Relaxed surfaces of CaNbO3 (Pnma)

Miller indices refer to the conventional cell with roughly a = 5.6 Å, b = 7.8 Å, c = 5.5 Å. A slab's termination, or an adsorbate's site, needn't be the most stable one. Unless it was free, the lattice is the bulk crystal's, which may come from another functional.

A (011) slab (12 Ca, 12 Nb and 36 O atoms), relaxed in PBEsol:
60
Lattice="5.6296 0 0 0 9.5586 0 0 0 28.4717" pbc="T T F"
O 2.168 0.289 8.002
O 5.011 2.037 7.988
Nb 0.259 0.35 8.146
Ca 2.828 2.616 8.284
O 1.17 4.198 8.6
O 2.775 6.781 8.563
O 4.585 8.712 8.836
Ca 5.036 6.332 8.891
O 4.077 4.217 9.209
Nb 2.535 8.38 9.414
Nb 0.014 3.137 9.632
Ca 2.438 5.167 10.402
O 1.859 2.426 10.454
O 1.051 7.304 10.516
O 4.01 6.755 11.029
O 4.635 2.075 11.09
O 2.939 9.327 11.121
Ca 5.479 9.475 11.075
O 0.275 4.572 11.183
Nb 2.835 1.677 11.915
Nb 0.02 6.386 11.986
O 1.137 1.152 12.908
O 2.933 3.354 12.943
O 1.77 6.024 12.985
O 5.515 8.126 12.959
Ca 5.472 3.239 13.07
Ca 3.043 8.012 13.062
O 3.96 0.848 13.471
O 4.598 5.586 13.519
Nb 2.851 4.854 14.199
Nb 0.036 0.108 14.273
O 1.146 4.115 15.001
O 1.783 8.935 14.953
Ca 2.657 1.724 15.401
Ca 0.228 6.509 15.41
O 0.118 1.609 15.529
O 2.7 6.396 15.513
O 4.585 8.498 15.487
O 3.951 3.811 15.563
Nb 2.835 8.135 16.485
Nb 0.02 3.286 16.557
O 3.09 0.391 17.289
O 1.82 2.888 17.382
Ca 2.665 5.047 17.397
O 0.124 5.194 17.35
O 1.195 7.766 17.443
O 4.674 2.537 18.018
O 3.866 7.217 17.956
Ca 5.253 9.354 18.07
Nb 2.829 1.826 18.84
Nb 5.35 6.142 19.058
O 1.262 0.746 19.263
O 1.77 5.809 19.636
Ca 2.222 8.189 19.581
O 3.984 0.765 19.871
O 5.589 7.741 19.909
Ca 0.013 2.347 20.188
Nb 3.073 4.613 20.325
O 2.196 2.926 20.483
O 4.983 4.673 20.47
